Relaxed surfaces of Na3CdO4 (P3m1)

Miller indices refer to the conventional cell with roughly a = 3.6 Å, c = 18.6 Å. A slab's termination, or an adsorbate's site, needn't be the most stable one. Unless it was free, the lattice is the bulk crystal's, which may come from another functional.

A (0001) slab (2 Cd, 6 Na and 8 O atoms), relaxed in r2SCAN+rVV10 with the first 7 atoms held:
16
Lattice="3.6461 0 0 -1.823 3.1576 0 0 0 31.4404" pbc="T T F"
Na 0 2.105 13.021
O 0 0 14.226
Na 1.823 1.053 15.088
O 0 0 15.776
Na 0 2.105 17.164
O 1.823 1.053 18.363
Na 0 0 19.213
Cd 0 2.105 7.714
O 1.823 1.053 7.963
Cd 1.823 1.053 10.276
O 0 2.105 10.816
O 1.823 1.053 19.906
Na 0 2.105 21.35
O 0 0 22.452
Na 1.823 1.053 23.739
O 0 0 23.901

A (11-20) slab (12 Cd, 36 Na and 48 O atoms), relaxed in r2SCAN+rVV10 with the first 32 atoms held:
96
Lattice="6.3152 0 0 0 18.2572 0 0 0 23.9352" pbc="T T F"
O 0 1.184 11.056
Na 4.21 2.046 11.056
O 0 2.734 11.056
Na 2.105 4.123 11.056
O 4.21 5.321 11.056
Na 0 6.172 11.056
O 4.21 6.871 11.056
Na 2.105 8.26 11.056
O 0 9.446 11.056
Na 4.21 10.357 11.056
O 0 10.989 11.056
Cd 2.105 12.625 11.056
O 4.21 13.232 11.056
Cd 4.21 15.436 11.056
O 2.105 16.076 11.056
Na 2.105 18.236 11.056
O 3.158 1.184 12.879
Na 1.053 2.046 12.879
O 3.158 2.734 12.879
Na 5.263 4.123 12.879
O 1.053 5.321 12.879
Na 3.158 6.172 12.879
O 1.053 6.871 12.879
Na 5.263 8.26 12.879
O 3.158 9.446 12.879
Na 1.053 10.357 12.879
O 3.158 10.989 12.879
Cd 5.263 12.625 12.879
O 1.053 13.232 12.879
Cd 1.053 15.436 12.879
O 5.263 16.076 12.879
Na 5.263 18.236 12.879
Na 4.775 10.9 6.81
Na 4.448 2.635 7.142
O 3.905 6.616 7.242
Na 1.824 0.11 7.252
Na 6.015 6.041 7.282
O 6.272 1.392 7.434
O 0.346 9.619 7.369
O 4.176 13.063 7.419
O 0.242 2.895 7.486
O 4.043 5.107 7.507
Na 2.236 8.23 7.493
O 0.457 11.128 7.493
O 2.173 16.281 7.535
Na 2.051 4.132 7.636
Cd 2.222 12.365 7.717
Cd 3.89 15.17 7.804
Na 5.112 0.02 8.927
O 3.507 10.692 8.866
O 3.155 1.209 9.106
O 3.236 2.746 9.145
O 0.935 6.944 9.075
Na 5.308 8.36 9.068
O 0.952 5.41 9.159
Na 3.113 6.199 9.249
Cd 1.032 15.554 9.209
O 5.244 16.068 9.221
Na 1.085 1.994 9.271
Na 5.284 4.081 9.291
O 3.23 9.26 9.305
Na 1.215 10.228 9.34
Cd 5.342 12.555 9.26
O 1.07 13.308 9.297
Na 2.126 4.081 14.644
O 0.072 9.26 14.63
Na 4.372 10.228 14.596
O 4.227 13.308 14.639
Na 4.242 1.994 14.664
Na 6.271 6.199 14.686
Cd 2.184 12.555 14.675
Cd 4.189 15.554 14.727
O 2.086 16.068 14.714
O 6.313 1.209 14.829
O 0.079 2.746 14.79
O 4.11 5.41 14.777
O 4.092 6.944 14.861
Na 2.151 8.36 14.867
Na 1.954 0.02 15.009
O 0.35 10.692 15.069
Cd 0.732 15.17 16.132
Cd 5.379 12.365 16.218
Na 5.209 4.132 16.299
O 3.4 2.895 16.449
O 0.886 5.107 16.428
Na 5.393 8.23 16.442
O 3.614 11.128 16.443
O 5.33 16.281 16.4
O 3.115 1.392 16.501
O 1.018 13.063 16.516
O 3.504 9.619 16.566
Na 4.981 0.11 16.683
Na 2.857 6.041 16.653
O 0.747 6.616 16.693
Na 1.29 2.635 16.793
Na 1.617 10.9 17.126

A (0001) slab (4 Cd, 12 Na and 16 O atoms), relaxed in r2SCAN+rVV10 with the first 18 atoms held:
32
Lattice="3.6461 0 0 0 6.3152 0 0 0 33.0772" pbc="T T F"
O 1.823 1.053 12.752
O 0 4.21 12.752
Na 0 0 13.602
Na 1.823 3.158 13.602
O 1.823 1.053 14.302
O 0 4.21 14.302
Na 0 2.105 15.691
Na 1.823 5.263 15.691
O 0 0 16.877
O 1.823 3.158 16.877
Na 1.823 1.053 17.788
Na 0 4.21 17.788
O 0 0 18.42
O 1.823 3.158 18.42
Cd 0 2.105 20.056
Cd 1.823 5.263 20.056
O 1.823 1.053 20.663
O 0 4.21 20.663
Na 1.823 5.198 7.711
O 0 6.223 8.513
O 1.823 3.28 8.756
Na 1.823 1.17 9.208
Na 0 4.141 9.574
O 0 0.004 10.049
O 1.823 3.156 10.287
Na 0 2.06 11.492
Na 1.823 5.303 11.494
Cd 1.823 1.187 22.798
Cd 0 4.166 22.918
O 0 2.075 23.605
O 1.823 5.39 23.67
Na 0 0.071 24.757

A (10-11) slab (8 Cd, 24 Na and 32 O atoms), relaxed in r2SCAN+rVV10 with the first 29 atoms held:
64
Lattice="3.6461 0 0 1.823 18.5282 0 0 0 29.0058" pbc="T T F"
O 3.646 1.618 11.676
Na 1.823 9.309 11.938
O 3.646 15.123 11.875
Na 3.646 17.252 12.243
Na 3.646 5.005 12.262
O 1.823 12.141 12.428
O 3.646 8.232 12.82
Cd 1.823 14.313 12.803
Na 1.823 2.807 12.949
O 3.646 9.752 13.082
Na 3.646 0.581 13.633
Na 1.823 6.884 13.655
O 3.646 3.809 14.191
Cd 1.823 11.185 14.399
O 3.646 5.335 14.455
O 3.646 18.081 14.523
O 1.823 1.08 14.787
Na 3.646 8.77 15.049
O 1.823 14.585 14.987
Na 1.823 4.467 15.373
Na 1.823 16.714 15.355
O 3.646 11.603 15.539
O 1.823 7.693 15.931
Cd 3.646 13.775 15.915
Na 3.646 2.268 16.061
O 1.823 9.214 16.194
Na 1.823 0.043 16.744
Na 3.646 6.346 16.766
O 1.823 3.27 17.302
Na 3.646 1.613 7.369
O 1.823 0.603 8.224
Cd 1.823 13.169 8.269
O 1.823 2.133 8.5
O 1.823 15.389 8.676
Na 3.646 10.05 8.813
Na 1.823 17.642 8.85
O 3.646 12.607 9.169
O 1.823 8.866 9.68
Cd 3.646 14.978 9.786
Na 3.646 3.406 9.923
O 1.823 10.364 10.031
Na 1.823 1.096 10.47
Na 3.646 7.359 10.536
O 1.823 4.334 11.06
O 1.823 5.863 11.238
Cd 3.646 11.66 11.282
O 3.646 0.082 11.394
Cd 3.646 10.283 17.41
O 1.823 4.795 17.56
O 1.823 17.47 17.606
O 3.646 0.436 17.984
O 3.646 14.083 18.149
Cd 1.823 12.938 18.425
Na 3.646 16.276 18.427
Na 3.646 3.916 18.496
O 1.823 10.866 18.577
O 3.646 7.609 18.753
Na 1.823 1.655 19.146
Na 1.823 8.851 19.572
Na 1.823 6.004 19.753
O 3.646 7.505 20.196
O 3.646 2.737 20.422
O 3.646 4.276 20.668
Na 1.823 3.439 21.548

A (10-10) slab (8 Cd, 24 Na and 32 O atoms), relaxed in r2SCAN+rVV10 with the first 32 atoms held:
64
Lattice="3.6461 0 0 0 18.2572 0 0 0 28.5029" pbc="T T F"
O 0 1.184 11.62
O 0 2.734 11.62
Na 0 6.172 11.62
O 0 9.446 11.62
O 0 10.989 11.62
Na 1.823 4.123 12.673
Na 1.823 8.26 12.673
Cd 1.823 12.625 12.673
O 1.823 16.076 12.673
Na 1.823 18.236 12.673
Na 0 2.046 13.725
O 0 5.321 13.725
O 0 6.871 13.725
Na 0 10.357 13.725
O 0 13.232 13.725
Cd 0 15.436 13.725
O 1.823 1.184 14.778
O 1.823 2.734 14.778
Na 1.823 6.172 14.778
O 1.823 9.446 14.778
O 1.823 10.989 14.778
Na 0 4.123 15.83
Na 0 8.26 15.83
Cd 0 12.625 15.83
O 0 16.076 15.83
Na 0 18.236 15.83
Na 1.823 2.046 16.883
O 1.823 5.321 16.883
O 1.823 6.871 16.883
Na 1.823 10.357 16.883
O 1.823 13.232 16.883
Cd 1.823 15.436 16.883
Na 0 2.048 7.4
Na 0 10.448 7.439
O 1.823 1.245 8.396
O 1.823 2.799 8.432
O 1.823 9.618 8.404
O 1.823 11.172 8.473
Na 0 18.095 9.314
O 0 15.94 9.54
Na 0 4.169 9.594
Na 0 8.149 9.571
Cd 0 12.65 9.745
Na 1.823 1.998 10.533
O 1.823 5.374 10.526
O 1.823 6.912 10.49
Cd 1.823 15.551 10.53
Na 1.823 10.31 10.556
O 1.823 13.262 10.568
O 0 1.158 17.931
O 0 9.385 17.905
O 0 2.695 18.025
Na 0 6.182 17.965
O 0 10.903 18.076
Na 1.823 4.04 18.947
Na 1.823 8.329 18.946
Na 1.823 0.15 18.952
Cd 1.823 12.367 18.986
O 1.823 16.232 18.999
Cd 0 15.161 19.469
O 0 13.141 19.886
O 0 5.318 20.065
O 0 6.873 20.088
Na 1.823 6.13 21.094
